Relaxed structures from a DFT study of these cases:
- an In dangling bond (backed by two As and one O) with Si in place of the In near the interface of HfO2 on In-terminated InAs(001)
- an In dangling bond (backed by two As and one O) near the interface of HfO2 on In-terminated InAs(001)

They can include metastable forms and reference structures, such as a clean host or a free molecule. Learned potentials proposed many of the starting structures, and made any amorphous part.

A periodic cell (As40HHf42In47O95Si, charge +1, net moment 1 μB), relaxed in HSE06:
226
Lattice="12.2171 0 0 0 12.2171 0 -0.5656 0.4822 28.2393" pbc="T T T"
O 1.029 0.723 0.053
In 5.903 3.274 0.233
In 0.081 2.678 0.394
In 8.62 6.882 0.397
In 9.328 11.905 0.458
In 2.782 6.548 0.758
In 2.907 0.032 0.865
As 10.664 7.949 1.624
As 7.394 4.893 1.722
As 10.434 1.619 1.841
As 1.293 4.647 1.792
As 7.387 10.796 1.797
As 4.551 8.04 1.877
As 4.591 1.677 1.962
As 1.289 10.65 2.094
In 11.911 6.226 3.234
In 2.949 3.228 3.333
In 8.897 3.287 3.27
In 9.034 9.276 3.268
In 11.995 0.124 3.422
In 5.918 6.333 3.377
In 6.009 0.112 3.463
In 2.921 9.253 3.55
As 1.372 1.695 4.843
As 10.463 4.72 4.843
As 7.494 1.722 4.906
As 4.389 4.789 4.89
As 1.29 7.659 4.864
As 7.503 7.812 4.874
As 10.446 10.822 4.906
As 4.445 10.848 4.988
In 2.858 0.173 6.416
In 8.974 0.157 6.445
In 5.912 3.233 6.395
In 12.045 3.207 6.359
In 2.825 6.233 6.45
In 8.962 6.244 6.4
In 12.028 9.27 6.359
In 5.986 9.307 6.453
As 4.364 1.722 7.932
As 10.541 1.681 7.915
As 7.42 4.754 7.944
As 4.403 7.774 7.92
As 10.501 7.763 7.915
As 1.356 10.79 7.891
As 1.28 4.739 7.977
As 7.483 10.832 8.006
In 9.001 3.226 9.397
In 12.02 12.287 9.399
In 5.87 12.376 9.428
In 2.837 3.233 9.472
In 5.899 6.283 9.486
In 11.997 6.302 9.511
In 9.01 9.241 9.503
In 2.897 9.297 9.451
As 1.271 1.651 10.907
As 7.482 1.668 10.863
As 4.312 4.819 11.012
As 10.396 4.818 11.011
As 1.342 7.831 11.037
As 10.617 10.711 11.001
As 4.415 10.804 10.989
As 7.405 7.794 11.064
In 5.999 3.29 12.3
In 8.847 12.124 12.303
In 11.906 3.167 12.362
In 2.83 12.364 12.381
In 2.79 6.328 12.628
In 5.995 9.407 12.645
In 8.886 6.3 12.655
In -0.019 9.365 12.717
As 4.536 1.643 13.66
As 10.187 1.649 13.714
As 1.265 4.546 13.972
As 7.318 4.69 14.135
As 4.288 7.957 14.148
As 7.792 10.628 14.148
As 10.655 7.65 14.198
As 1.507 11.037 14.246
In 6.058 12.312 15.08
In 11.888 0.486 15.229
In 3.141 3.167 15.174
In 8.523 2.733 15.474
In 11.583 5.494 15.477
In 5.575 6.111 15.471
In 3.249 9.697 15.928
O 3.916 4.904 16.047
Si 10.081 9.142 16.009
O 11.086 10.472 15.964
O 10.095 4.143 16.101
O 5.109 10.836 16.215
O 6.683 1.695 16.417
O 2.726 1.776 16.592
O -0.138 1.984 16.777
O 9.423 1.722 17.161
O 1.56 9.269 17.323
O 10.712 8.366 17.358
O 5.591 6.352 17.63
O 8.386 6.535 17.634
O 11.783 5.399 17.659
Hf 10.71 3.224 17.793
O 4.122 9.067 17.806
Hf -0.139 10.288 17.803
Hf 1.488 1.796 18.018
Hf 3.864 5.289 18.049
Hf 5.673 10.385 18.142
Hf 5.837 1.828 18.236
O 0.794 11.987 18.237
O 4.692 3.372 18.304
O 2.268 3.916 18.545
Hf 10.165 6.626 18.491
O 10.13 10.895 18.532
O 7.544 11.411 18.476
O 4.913 12.304 18.49
O 2.294 6.548 18.674
Hf 9.066 0.518 18.765
O 6.982 8.924 18.829
Hf 7.036 6.842 18.977
O 9.741 4.628 19.114
Hf 2.591 8.686 19.086
O 7.547 2.036 19.24
O 0.091 3.133 19.179
Hf 0.764 5.199 19.424
O 10.017 2.156 19.615
O 2.584 1.296 19.669
O 0.428 9.657 19.662
Hf 8.64 9.986 19.692
O 9.028 7.792 19.82
O 2.875 10.612 19.764
O 11.733 6.917 19.891
O 4.342 5.132 20.033
O 7.239 5.096 20.04
Hf 3.481 3.241 20.239
O 4.335 7.935 20.177
O 5.341 10.448 20.209
Hf 8.441 3.512 20.306
O 5.039 1.902 20.418
Hf 4.254 12.137 20.447
Hf 1.247 11.548 20.48
O 11.75 12.555 20.546
O 9.031 11.861 20.675
O 2.124 4.928 20.971
Hf 11.527 2.413 21.085
O 1.813 7.878 21.066
Hf -0.09 8.434 21.243
O 10.215 9.554 21.208
O -0.307 4.582 21.367
Hf 3.442 6.529 21.402
O 6.86 7.337 21.403
Hf 5.594 8.932 21.515
O 7.658 9.785 21.653
O 1.209 2.545 21.832
O 2.666 12.207 21.838
O 5.802 12.353 21.894
O 6.96 3.31 21.991
O 9.713 3.276 21.951
O 8.854 5.886 22.022
Hf 8.858 7.981 21.987
O 0.399 10.475 22.15
Hf 10.56 11.538 22.067
O 3.729 2.934 22.268
Hf 6.882 5.329 22.3
O 4.981 5.653 22.478
Hf 5.502 1.967 22.591
O 10.845 7.466 22.613
O 11.143 1.198 22.668
Hf 10.533 5.117 22.802
O 4.199 8.086 22.77
Hf 1.387 4.504 22.87
Hf 2.319 1.5 23.25
O 5.58 10.113 23.241
Hf 7.136 11.43 23.191
O 2.713 5.91 23.285
O 9.016 12.274 23.357
O 0.053 5.65 23.828
O 8.588 8.105 23.939
Hf 9.826 1.954 23.988
O 10.833 10.653 24.03
O 4.096 1.082 24.072
O 6.693 1.068 24.083
O 11.058 3.534 24.119
O 0.984 0.44 24.322
O 1.852 3.204 24.307
O 6.81 5.379 24.299
Hf 4.527 6.174 24.404
Hf 0.708 10.609 24.389
O 9.799 5.779 24.64
Hf 4.242 9.272 24.569
O 0.365 8.601 24.691
O 2.732 10.613 24.711
Hf 10.577 7.84 24.783
O 8.352 3.034 24.856
O 7.756 10.567 24.976
O 5.744 7.843 25.053
O 3.172 7.664 25.253
O 4.108 4.578 25.393
O 10.642 0.949 25.509
Hf 11.522 4.818 25.734
Hf 7.467 8.6 25.719
Hf 9.619 11.213 25.675
Hf 8.231 4.889 25.873
Hf 7.008 1.832 25.955
O 9.689 9.141 26.023
Hf 3.904 12.272 26.003
Hf 1.327 7.369 26.096
O 5.024 10.44 26.066
O 1.331 5.341 26.202
O 11.507 6.836 26.232
Hf 0.367 1.019 26.285
Hf 2.539 3.702 26.274
O 0.223 11.129 26.324
O 2.426 1.484 26.372
O 0.21 3.124 26.606
O 8.063 6.779 26.596
O 8.242 0.51 26.657
O 5.29 1.25 26.679
O 9.937 4.406 26.897
O 6.88 3.646 26.953
H 2.889 6.71 27.401
O 1.001 8.445 27.744
O 6.928 8.915 27.658
O 10.106 11.177 27.679
O 3.505 11.524 27.862
O 3.397 4.041 27.968
In -0.39 10.017 28.203
In 5.198 10.128 28.223

A periodic cell (As40HHf42In47O95Si), relaxed in HSE06:
226
Lattice="12.2171 0 0 0 12.2171 0 -0.5656 0.4822 28.2393" pbc="T T T"
O 0.943 0.747 0.036
In 5.914 3.284 0.232
In 12.095 2.755 0.27
In 8.614 6.888 0.409
In 9.303 11.892 0.452
In 2.867 0.082 0.801
In 2.739 6.546 0.776
As 10.65 7.964 1.631
As 1.217 4.638 1.744
As 7.382 4.904 1.729
As 10.388 1.615 1.841
As 7.359 10.795 1.792
As 4.562 1.691 1.938
As 4.523 8.038 1.872
As 1.287 10.682 2.068
In 11.891 6.227 3.229
In 2.893 3.237 3.289
In 8.866 3.284 3.281
In 9.008 9.282 3.271
In 5.966 0.117 3.447
In 11.981 0.134 3.402
In 5.888 6.337 3.378
In 2.894 9.267 3.536
As 1.343 1.705 4.828
As 10.437 4.725 4.839
As 7.451 1.72 4.9
As 4.342 4.786 4.863
As 1.264 7.67 4.853
As 7.473 7.819 4.87
As 10.422 10.836 4.891
As 4.415 10.853 4.983
In 2.821 0.178 6.408
In 8.941 0.159 6.441
In 5.867 3.238 6.383
In 12.016 3.207 6.359
In 2.797 6.237 6.441
In 8.936 6.253 6.396
In 11.991 9.273 6.353
In 5.951 9.31 6.457
As 4.324 1.728 7.921
As 10.512 1.676 7.911
As 7.383 4.763 7.92
As 4.366 7.776 7.919
As 10.475 7.763 7.916
As 1.314 10.796 7.878
As 1.254 4.741 7.968
As 7.454 10.833 8.002
In 5.829 0.16 9.419
In 8.973 3.243 9.377
In 2.837 9.292 9.449
In 11.98 12.275 9.413
In 2.801 3.233 9.479
In 5.875 6.288 9.485
In 11.97 6.292 9.52
In 8.985 9.246 9.512
As 7.436 1.696 10.825
As 1.235 1.648 10.91
As 4.282 4.825 11.005
As 10.371 4.801 11.008
As 1.29 7.836 11.049
As 10.593 10.698 11.02
As 4.357 10.809 10.964
As 7.391 7.78 11.06
In 5.965 3.294 12.302
In 8.792 12.149 12.251
In 11.88 3.159 12.387
In 2.771 12.342 12.396
In 2.754 6.33 12.623
In 5.961 9.423 12.598
In 8.925 6.338 12.677
In -0.124 9.275 12.801
As 4.478 1.653 13.649
As 10.171 1.612 13.714
As 1.225 4.571 13.983
As 7.321 4.685 14.113
As 4.287 7.948 14.131
As 7.733 10.664 14.079
As 1.463 10.996 14.248
As 10.48 7.736 14.337
In 6.021 12.329 15.051
In 3.096 3.183 15.173
In 11.778 0.365 15.277
In 11.517 5.566 15.444
In 8.524 2.73 15.459
In 5.58 6.101 15.453
In 3.269 9.693 15.913
O 10.113 4.126 16.086
O 3.919 4.903 16.05
O 11.031 10.555 16.06
O 5.113 10.843 16.216
Si 9.799 9.334 16.309
O 6.674 1.691 16.405
O 2.719 1.784 16.595
O -0.168 1.908 16.804
O 9.401 1.734 17.172
O 1.602 9.249 17.323
O 10.775 8.442 17.475
O 5.627 6.336 17.623
O 8.44 6.547 17.632
O 11.795 5.411 17.659
Hf 10.719 3.223 17.779
O 4.154 9.06 17.807
Hf -0.104 10.233 17.793
Hf 1.479 1.759 18.015
Hf 3.892 5.285 18.049
Hf 5.7 10.383 18.137
Hf 5.857 1.824 18.229
O 4.711 3.367 18.308
O 0.841 11.954 18.272
O 2.289 3.918 18.547
Hf 10.22 6.662 18.489
O 7.561 11.411 18.496
O 4.934 12.3 18.49
O 10.164 10.927 18.581
O 2.322 6.544 18.678
Hf 9.087 0.519 18.775
O 6.982 8.912 18.87
Hf 7.078 6.838 18.964
O 9.759 4.623 19.114
Hf 2.63 8.678 19.089
O 7.558 2.045 19.246
O 0.109 3.126 19.168
Hf 0.787 5.19 19.408
O 10.036 2.152 19.621
O 2.6 1.289 19.667
O 0.471 9.644 19.677
Hf 8.667 9.981 19.683
O 9.042 7.784 19.836
O 2.91 10.599 19.774
O 11.764 6.907 19.917
O 4.365 5.124 20.041
O 7.258 5.105 20.053
Hf 3.493 3.233 20.229
O 4.363 7.923 20.181
O 5.367 10.449 20.21
Hf 8.465 3.52 20.298
O 5.053 1.898 20.422
Hf 4.275 12.131 20.444
Hf 1.268 11.542 20.457
O 11.769 12.552 20.555
O 9.033 11.861 20.702
O 2.142 4.927 20.969
Hf 11.544 2.407 21.08
O 1.846 7.869 21.082
O 10.239 9.55 21.213
Hf -0.054 8.431 21.254
O -0.287 4.567 21.367
Hf 3.47 6.519 21.404
O 6.886 7.334 21.436
Hf 5.621 8.928 21.509
O 7.682 9.784 21.664
O 1.23 2.54 21.824
O 2.687 12.201 21.833
O 5.822 12.354 21.895
O 6.976 3.313 21.998
O 9.728 3.271 21.956
O 8.881 5.884 22.03
Hf 8.881 7.983 21.989
Hf 10.58 11.533 22.063
O 0.418 10.474 22.156
O 3.743 2.936 22.267
Hf 6.911 5.329 22.312
O 5.011 5.651 22.5
Hf 5.519 1.972 22.583
O 10.867 7.466 22.625
O 11.165 1.195 22.67
Hf 10.559 5.113 22.795
O 4.221 8.087 22.771
Hf 1.415 4.491 22.861
Hf 2.338 1.49 23.235
O 5.599 10.117 23.237
Hf 7.161 11.427 23.171
O 2.735 5.903 23.289
O 9.04 12.269 23.38
O 0.082 5.648 23.813
Hf 9.842 1.955 23.977
O 8.614 8.089 23.95
O 10.848 10.644 24.029
O 4.107 1.081 24.08
O 6.715 1.079 24.074
O 11.087 3.53 24.109
O 1.014 0.442 24.327
O 1.881 3.196 24.304
O 6.872 5.363 24.32
Hf 4.53 6.174 24.414
Hf 0.723 10.614 24.383
Hf 4.265 9.274 24.561
O 9.833 5.761 24.659
O 0.387 8.604 24.691
O 2.747 10.604 24.71
Hf 10.598 7.844 24.785
O 8.389 3.035 24.876
O 7.769 10.556 24.966
O 5.766 7.838 25.051
O 3.194 7.668 25.258
O 4.135 4.567 25.393
O 10.65 0.957 25.509
Hf 11.579 4.825 25.705
Hf 7.49 8.592 25.719
Hf 9.628 11.216 25.661
Hf 7.017 1.835 25.947
Hf 8.263 4.885 25.876
O 9.708 9.142 26.025
Hf 3.913 12.27 26.003
Hf 1.348 7.387 26.104
O 5.033 10.443 26.067
O 1.369 5.356 26.174
O 11.535 6.835 26.228
Hf 0.366 1.026 26.288
Hf 2.552 3.697 26.276
O 0.221 11.131 26.317
O 2.435 1.478 26.422
O 8.242 0.508 26.647
O 0.257 3.139 26.572
O 8.096 6.769 26.609
O 5.301 1.253 26.677
O 10.024 4.366 26.938
O 6.911 3.649 26.959
H 2.873 6.727 27.422
O 0.995 8.462 27.747
O 6.927 8.907 27.652
O 10.092 11.178 27.672
O 3.498 11.524 27.859
O 3.413 4.071 27.96
In -0.4 10.03 28.198
In 5.183 10.119 28.222

A periodic cell (As40HHf42In47O95Si), relaxed in HSE06:
226
Lattice="12.2171 0 0 0 12.2171 0 -0.5656 0.4822 28.2393" pbc="T T T"
O 0.919 0.732 0.021
In 0.148 9.519 0
In 12.065 2.757 0.267
In 5.907 3.286 0.252
In 8.609 6.885 0.412
In 9.278 11.889 0.509
In 2.851 0.087 0.79
In 2.729 6.533 0.787
As 1.206 4.623 1.747
As 7.381 4.903 1.737
As 10.641 7.943 1.65
As 7.336 10.773 1.819
As 10.385 1.613 1.862
As 4.551 1.681 1.942
As 4.516 8.028 1.872
As 1.291 10.682 2.074
In 11.887 6.208 3.245
In 2.883 3.225 3.296
In 8.858 3.278 3.297
In 8.999 9.264 3.29
In 11.979 0.124 3.415
In 5.882 6.33 3.386
In 5.947 0.107 3.461
In 2.891 9.259 3.541
As 1.34 1.693 4.84
As 7.442 1.707 4.903
As 10.432 4.711 4.854
As 4.336 4.775 4.863
As 1.262 7.659 4.854
As 7.463 7.804 4.885
As 10.419 10.822 4.894
As 4.405 10.838 4.995
In 8.933 0.141 6.442
In 2.813 0.162 6.424
In 5.86 3.226 6.386
In 12.01 3.19 6.372
In 2.793 6.223 6.444
In 8.932 6.24 6.411
In 11.988 9.258 6.359
In 5.939 9.296 6.471
As 10.508 1.648 7.91
As 4.324 1.711 7.924
As 7.376 4.744 7.923
As 4.351 7.762 7.928
As 10.475 7.751 7.92
As 1.307 10.778 7.889
As 1.254 4.725 7.969
As 7.45 10.817 8.004
In 8.965 3.212 9.37
In 11.969 12.251 9.428
In 5.827 12.359 9.424
In 2.799 3.212 9.48
In 5.871 6.276 9.486
In 11.976 6.28 9.522
In 8.983 9.232 9.518
In 2.82 9.271 9.469
As 7.436 1.672 10.831
As 1.242 1.621 10.91
As 4.278 4.81 11
As 10.378 4.764 10.977
As 10.592 10.669 11.034
As 4.361 10.785 10.965
As 7.405 7.746 11.054
As 1.26 7.832 11.074
In 5.951 3.268 12.296
In 8.801 12.129 12.259
In 11.897 3.152 12.374
In 2.761 12.299 12.401
In 2.742 6.311 12.612
In 5.994 9.409 12.582
In 8.984 6.317 12.657
In -0.212 9.196 12.871
As 4.455 1.639 13.645
As 10.199 1.602 13.699
As 1.212 4.578 13.99
As 7.321 4.671 14.082
As 4.324 7.91 14.101
As 7.737 10.654 14.094
As 1.455 10.956 14.253
As 10.309 7.771 14.414
In 6.024 12.332 15.035
In 3.091 3.191 15.163
In 11.816 0.396 15.286
In 8.548 2.748 15.416
In 11.463 5.615 15.382
In 5.601 6.076 15.456
In 3.338 9.659 15.858
O 10.126 4.133 16.067
O 3.928 4.895 16.062
O 11.084 10.7 16.134
O 5.115 10.852 16.222
O 6.66 1.667 16.419
O 2.744 1.808 16.612
O -0.153 1.926 16.821
Si 9.746 9.798 16.809
O 9.399 1.767 17.143
O 1.693 9.184 17.288
O 5.643 6.321 17.63
O 8.455 6.575 17.628
O 10.804 8.573 17.579
O 11.785 5.449 17.661
Hf 0.082 10.198 17.732
Hf 10.72 3.254 17.767
O 4.191 9.029 17.805
Hf 1.495 1.781 18.021
Hf 3.902 5.28 18.057
Hf 5.671 10.397 18.145
Hf 5.827 1.813 18.22
O 4.706 3.368 18.328
O 10.018 10.835 18.345
O 0.909 11.953 18.269
Hf 10.242 6.733 18.454
O 7.493 11.442 18.519
O 4.889 12.301 18.507
O 2.29 3.922 18.562
Hf 9.01 0.568 18.729
O 2.334 6.545 18.689
O 6.944 8.92 18.91
Hf 7.096 6.844 18.965
O 9.75 4.64 19.107
Hf 2.692 8.658 19.11
O 7.543 2.058 19.229
O 0.104 3.15 19.167
Hf 0.78 5.203 19.405
O 10.026 2.153 19.601
O 2.594 1.295 19.69
O 0.489 9.666 19.657
Hf 8.588 9.989 19.718
O 9.018 7.793 19.841
O 2.931 10.589 19.781
O 11.76 6.92 19.919
O 4.362 5.124 20.059
O 7.252 5.121 20.067
O 4.376 7.919 20.201
O 5.375 10.46 20.244
Hf 3.487 3.238 20.25
Hf 8.473 3.54 20.283
O 5.052 1.902 20.446
Hf 1.29 11.558 20.44
Hf 4.286 12.138 20.476
O 11.787 12.562 20.523
O 9.125 11.849 20.572
O 2.135 4.939 20.978
Hf 11.549 2.41 21.061
O 1.849 7.877 21.083
Hf -0.054 8.447 21.237
O 10.238 9.556 21.182
O -0.289 4.57 21.367
Hf 3.468 6.515 21.423
O 6.894 7.351 21.48
Hf 5.626 8.936 21.537
O 7.691 9.812 21.681
O 1.24 2.548 21.817
O 2.692 12.197 21.846
O 9.727 3.268 21.942
O 5.829 12.366 21.931
O 6.98 3.319 22.011
O 8.887 5.892 22.036
Hf 8.894 7.99 21.997
Hf 10.591 11.542 22.032
O 0.411 10.484 22.148
O 3.745 2.945 22.289
Hf 6.917 5.337 22.323
O 5.016 5.662 22.515
Hf 5.523 1.987 22.605
O 10.876 7.482 22.625
O 11.192 1.197 22.659
Hf 10.562 5.113 22.792
O 4.21 8.096 22.785
Hf 1.413 4.49 22.865
Hf 2.334 1.491 23.24
Hf 7.148 11.448 23.247
O 9 12.323 23.214
O 2.738 5.898 23.302
O 5.604 10.111 23.265
O 0.078 5.647 23.814
Hf 9.818 1.955 23.928
O 8.62 8.104 23.96
O 10.816 10.678 24.006
O 4.099 1.081 24.092
O 6.71 1.084 24.122
O 11.071 3.529 24.099
O 1.021 0.437 24.341
O 1.868 3.191 24.31
O 6.871 5.363 24.332
Hf 4.535 6.175 24.43
Hf 0.689 10.614 24.373
Hf 4.249 9.275 24.577
O 9.831 5.76 24.661
O 0.377 8.607 24.699
O 2.717 10.587 24.738
Hf 10.598 7.837 24.794
O 8.394 3.03 24.891
O 7.822 10.585 25.003
O 5.768 7.846 25.065
O 3.195 7.659 25.274
O 4.135 4.561 25.397
O 10.622 0.962 25.477
Hf 11.575 4.818 25.701
Hf 7.494 8.605 25.726
Hf 9.69 11.215 25.747
Hf 8.262 4.887 25.882
Hf 7.038 1.837 25.992
O 9.737 9.135 26.049
Hf 3.915 12.281 26.015
Hf 1.343 7.384 26.112
O 5.037 10.455 26.067
O 1.366 5.349 26.173
O 11.536 6.824 26.234
Hf 0.344 1.038 26.276
Hf 2.552 3.695 26.281
O 0.09 11.131 26.29
O 2.423 1.476 26.436
O 0.242 3.134 26.57
O 8.099 6.778 26.607
O 8.262 0.508 26.695
O 5.305 1.259 26.694
O 10.025 4.368 26.947
O 6.918 3.657 26.979
H 2.858 6.719 27.429
O 6.928 8.912 27.657
O 0.989 8.46 27.752
O 10.075 11.159 27.751
O 3.489 11.521 27.86
O 3.409 4.073 27.965
In 5.174 10.116 28.227
